Relaxed structures: Pm-3m Rb3AuO(110) on I-42d CuInS2(110)

2 cells of Rb3AuO(110) on 2 of CuInS2(110), with [1-10] along [1-10]; the film is strained by +1.6% and +0.6% in the plane and −0.6% along its normal. The learned potential PET-MAD placed the film on the substrate, for up to three pairs of terminations. DFT then relaxed up to 6 Å on each side of the interface, with the rest of the substrate held and the rest of the film rigid, and the same atoms of each slab alone.

The interface (12 Au, 24 Cu, 24 In, 12 O, 36 Rb and 48 S atoms), relaxed in r2SCAN+rVV10:
156
Lattice="4.4591 6.3681 0 -9.0945 6.3681 0 0 0 60.48" pbc="T T F"
S 1.046 3.769 7.584
S -1.272 10.137 7.584
S -1.075 0.843 7.708
S -3.393 7.211 7.708
In -5.427 5.997 8.317
In 1.35 5.997 8.317
Cu -0.854 2.984 8.385
Cu -3.172 9.352 8.385
Cu -4.719 3.312 9.566
Cu 2.058 3.312 9.566
S -2.435 3.916 9.653
In -9.027 6.399 9.733
In -2.251 6.399 9.733
S -4.753 10.284 9.653
S -6.765 7.344 9.873
S 0.012 7.344 9.873
S -5.639 4.064 11.559
S 1.138 4.064 11.559
In -1.183 3.179 11.668
Cu -5.688 6.367 11.668
Cu 1.089 6.367 11.668
In -3.501 9.547 11.668
S -3.504 7.072 11.793
S 3.273 7.072 11.793
S -6.908 7.072 13.505
S -0.131 7.072 13.505
Cu 0 0 13.618
In -4.547 3.184 13.618
In 2.229 3.184 13.618
Cu -2.318 6.368 13.618
S -2.231 4.072 13.731
S -4.549 10.441 13.731
S -1.072 0.888 15.448
S -3.39 7.256 15.448
Cu -1.159 3.184 15.561
In -5.706 6.368 15.561
In 1.071 6.368 15.561
Cu -3.477 9.552 15.561
S 1.028 3.888 15.674
S -1.29 10.256 15.674
S -2.36 3.888 17.392
S -4.678 10.256 17.392
In 0 0 17.505
Cu -4.547 3.184 17.505
Cu 2.23 3.184 17.505
In -2.318 6.368 17.505
S -6.778 7.256 17.618
S -0.001 7.257 17.618
S -5.619 4.072 19.335
S 1.157 4.073 19.335
In -1.159 3.184 19.448
Cu -5.706 6.368 19.448
Cu 1.071 6.368 19.448
In -3.477 9.552 19.448
S -3.519 7.072 19.561
S 3.257 7.072 19.561
S -6.908 7.072 21.279
S -0.131 7.072 21.279
Cu 0 0 21.392
In -4.547 3.184 21.392
In 2.23 3.184 21.392
Cu -2.318 6.368 21.392
S -2.231 4.072 21.505
S -4.549 10.441 21.505
S -1.072 0.888 23.223
S -3.39 7.256 23.223
Cu -1.159 3.184 23.335
In -5.706 6.368 23.335
In 1.071 6.368 23.335
Cu -3.477 9.552 23.335
S 1.028 3.888 23.448
S -1.29 10.256 23.448
S -4.696 10.271 25.146
S -2.352 3.849 25.168
In -2.301 6.315 25.244
Cu -4.542 3.199 25.296
In 4.412 6.393 25.302
Cu 2.186 3.229 25.376
S -6.805 7.273 25.389
S -0.019 7.276 25.375
S 0.98 4.171 27.124
In -3.252 9.617 27.069
S -5.472 4.18 27.156
Cu -5.737 6.478 27.321
S -3.481 7.133 27.288
S 3.152 7.057 27.345
In -1.334 3.183 27.361
Cu 0.855 6.505 27.361
In -6.511 9.022 28.197
Cu -1.795 6.175 28.515
Cu -8.764 6.167 28.569
S -4.577 10.335 29.067
S -6.835 6.927 29.31
S -0.047 7.31 29.252
S -2.266 4.168 29.4
In -4.734 3.443 29.5
Rb 1.793 5.094 30.77
Rb -3.029 7.86 30.81
O -1.127 10.031 31.284
Rb -3.505 11.738 32.004
Rb 1.367 8.402 32.203
O 3.216 6.55 32.405
Au -1.213 5.454 32.701
Au -5.604 8.585 32.741
Rb 0.133 2.173 33.72
Rb -4.583 5.21 33.82
Rb -2.406 8.261 34.436
Rb 2.281 5.219 34.468
O 0.941 3.367 36.055
Rb -1.333 4.959 36.055
O -3.606 6.551 36.055
Rb -5.88 8.143 36.055
Au 0.897 8.143 36.055
Au -3.65 11.327 36.055
Rb -0.174 1.775 37.974
Rb -4.721 4.959 37.974
Rb 2.056 4.959 37.974
Rb -2.491 8.143 37.974
Au -1.333 4.959 39.893
O 3.171 6.551 39.893
Au -5.88 8.143 39.893
Rb 0.897 8.143 39.893
O -1.377 9.735 39.893
Rb -3.65 11.327 39.893
Rb -0.174 1.775 41.812
Rb -4.721 4.959 41.812
Rb 2.056 4.959 41.812
Rb -2.491 8.143 41.812
O 0.941 3.367 43.73
Rb -1.333 4.959 43.73
O -3.606 6.551 43.73
Rb -5.88 8.143 43.73
Au 0.897 8.143 43.73
Au -3.65 11.327 43.73
Rb -0.174 1.775 45.649
Rb -4.721 4.959 45.649
Rb 2.056 4.959 45.649
Rb -2.491 8.143 45.649
Au -1.333 4.959 47.568
O 3.171 6.551 47.568
Au -5.88 8.143 47.568
Rb 0.897 8.143 47.568
O -1.377 9.735 47.568
Rb -3.65 11.327 47.568
Rb -0.019 1.997 49.201
Rb -4.566 5.181 49.201
Rb 2.195 5.169 49.746
Rb -2.353 8.353 49.746
Au 1.073 8.408 51.144
Au -3.474 11.592 51.144
O 0.879 3.29 51.394
Rb -1.09 5.311 51.412
O -3.668 6.474 51.394
Rb -5.637 8.495 51.412
Rb -0.278 1.628 52.865
Rb -4.826 4.812 52.865

The strained slab of Pm-3m Rb3AuO(110) alone (12 Au, 12 O and 36 Rb atoms), relaxed in r2SCAN+rVV10:
60
Lattice="4.4591 6.3681 0 -9.0945 6.3681 0 0 0 35.84" pbc="T T F"
Rb 1.935 4.821 6.863
Rb -2.612 8.006 6.866
O 3.105 6.474 8.339
Rb 1.131 8.491 8.307
O -1.446 9.662 8.342
Rb -3.41 11.682 8.291
Au -1.162 5.235 8.595
Au -5.713 8.419 8.594
Rb -0.039 1.993 9.99
Rb -4.587 5.179 9.989
Rb 2.219 5.184 10.538
Rb -2.33 8.369 10.538
O 0.941 3.37 12.167
Rb -1.332 4.962 12.167
O -3.606 6.554 12.167
Rb -5.879 8.146 12.167
Au 0.897 8.146 12.167
Au -3.65 11.331 12.167
Rb -0.173 1.778 14.086
Rb -4.721 4.962 14.086
Rb 2.056 4.962 14.086
Rb -2.491 8.146 14.086
Au -1.332 4.962 16.004
O 3.171 6.554 16.004
Au -5.879 8.146 16.004
Rb 0.897 8.146 16.004
O -1.376 9.738 16.004
Rb -3.65 11.331 16.004
Rb -0.173 1.778 17.923
Rb -4.721 4.962 17.923
Rb 2.056 4.962 17.923
Rb -2.491 8.146 17.923
O 0.941 3.37 19.842
Rb -1.332 4.962 19.842
O -3.606 6.554 19.842
Rb -5.879 8.146 19.842
Au 0.897 8.146 19.842
Au -3.65 11.331 19.842
Rb -0.173 1.778 21.761
Rb -4.721 4.962 21.761
Rb 2.056 4.962 21.761
Rb -2.491 8.146 21.761
Au -1.332 4.962 23.68
O 3.171 6.554 23.68
Au -5.879 8.146 23.68
Rb 0.897 8.146 23.68
O -1.376 9.738 23.68
Rb -3.65 11.331 23.68
Rb -0.018 2.001 25.313
Rb -4.566 5.185 25.313
Rb 2.195 5.172 25.858
Rb -2.352 8.357 25.858
Au 1.074 8.412 27.255
Au -3.474 11.596 27.255
O 0.88 3.294 27.505
Rb -1.089 5.314 27.524
O -3.667 6.478 27.505
Rb -5.636 8.498 27.524
Rb -0.278 1.632 28.977
Rb -4.825 4.816 28.977
